Relaxed structures: In0.8125Ga0.1875As0.8125Sb0.1875/In0.6875Al0.3125As on In0.625Al0.375As(001)

Each layer is strained to the substrate's lattice, and an alloy is one quasirandom cell.

Bulk In0.8125Ga0.1875As0.8125Sb0.1875, strained in its (001) plane (13 As, 3 Ga, 13 In and 3 Sb atoms), relaxed in r2SCAN+rVV10:
32
Lattice="8.3835 0 0 0 8.3835 0 0 0 12.5172" pbc="T T T"
In 8.284 4.249 0.65
In 4.308 4.262 0.671
In 4.233 8.327 0.78
In 8.354 8.34 0.76
As 2.089 0.022 2.295
Sb 2.092 4.172 2.292
As 6.312 4.282 2.381
As 6.309 8.293 2.383
Ga 6.357 6.301 3.799
In 6.293 2.08 3.891
In 1.988 6.375 3.9
In 2.103 2.011 4.011
Sb 4.297 6.313 5.385
As 8.237 6.326 5.38
As 4.236 2.043 5.54
As 8.349 2.059 5.532
In 8.281 4.245 6.976
In 4.298 4.149 7.072
In 8.347 8.328 7.09
In 4.208 0.01 7.188
Sb 2.074 4.267 8.684
As 6.316 4.282 8.717
As 2.066 8.295 8.706
As 6.306 8.298 8.718
Ga 6.291 6.309 10.145
In 6.302 2.087 10.163
Ga 2.097 6.367 10.229
In 2.086 2.011 10.286
As 4.224 6.332 11.559
As 8.357 6.332 11.56
As 4.245 2.068 11.766
As 8.333 2.067 11.767

A superlattice of the two layers (6 Al, 43 As, 4 Ga, 38 In and 5 Sb atoms), relaxed in r2SCAN:
96
Lattice="8.3835 0 0 0 8.3835 0 0 0 36.6987" pbc="T T T"
In 8.284 4.173 0.69
In 0.001 0.023 0.832
In 4.315 4.199 0.792
In 4.207 8.374 0.889
As 2.081 0.059 2.4
Sb 2.071 4.13 2.362
As 6.322 8.319 2.434
As 6.339 4.25 2.451
Ga 6.373 6.304 3.826
In 1.979 6.362 3.931
In 6.302 2.07 3.975
In 2.102 2.019 4.125
Sb 4.3 6.307 5.399
As 8.238 6.323 5.42
As 4.247 2.038 5.611
As 8.344 2.055 5.614
In 8.281 4.252 7.019
In 4.302 4.158 7.106
In 8.347 8.313 7.138
In 4.209 8.369 7.224
Sb 2.078 4.269 8.71
As 6.316 4.283 8.743
As 2.068 8.289 8.737
As 6.305 8.289 8.751
In 6.301 2.088 10.177
Ga 6.294 6.299 10.163
Ga 2.094 6.363 10.25
In 2.084 2.01 10.305
As 4.227 6.324 11.553
As 8.354 6.315 11.571
As 4.246 2.064 11.772
As 8.329 2.071 11.781
In 8.289 4.248 13.193
In 4.305 4.264 13.175
In 4.247 8.311 13.278
In 8.339 8.328 13.263
Sb 2.112 4.185 14.813
As 2.091 8.374 14.75
As 6.291 4.292 14.891
As 6.305 8.272 14.892
Ga 6.338 6.293 16.331
In 2.125 1.97 16.444
In 6.273 2.08 16.359
In 2.012 6.396 16.41
As 8.368 2.066 17.916
As 8.251 6.319 17.868
As 4.22 1.967 18.005
Sb 4.291 6.397 17.953
In 8.367 4.201 19.405
In 4.194 4.112 19.483
In 8.332 8.38 19.497
Al 4.223 0.086 19.559
As 2.182 0.011 20.936
As 6.182 0.044 21.012
As 2.069 4.192 20.978
As 6.304 4.161 20.997
In 2.108 2.101 22.539
In 2.137 6.293 22.52
In 6.246 6.278 22.499
In 6.271 2.118 22.6
As 8.368 6.301 24.002
As 0.013 2.097 24.093
As 4.208 6.187 24.12
As 4.174 2.209 24.164
Al 4.204 4.218 25.585
In 8.361 4.231 25.599
In 4.21 8.372 25.568
In 8.356 8.358 25.59
As 2.206 4.306 27.009
As 6.167 4.201 27.098
As 2.098 8.284 27.08
As 6.277 0.004 27.17
In 2.135 2.117 28.459
Al 6.249 2.109 28.467
Al 2.132 6.283 28.464
Al 6.25 6.287 28.468
As 0.003 6.261 29.731
As 8.285 2.13 29.819
As 4.293 2.012 29.948
As 4.187 6.38 29.856
In 0.002 8.365 31.301
Al 4.198 8.364 31.334
In 4.211 4.221 31.368
In 8.366 4.22 31.371
As 6.195 8.352 32.748
As 2.196 0.005 32.771
As 2.1 4.189 32.894
As 6.286 4.219 32.931
In 6.256 2.032 34.344
In 2.134 2.067 34.415
In 2.121 6.318 34.396
In 6.272 6.35 34.417
As 8.351 2.045 35.884
As 0.004 6.338 35.933
As 4.233 2.066 35.984
As 4.198 6.317 35.982
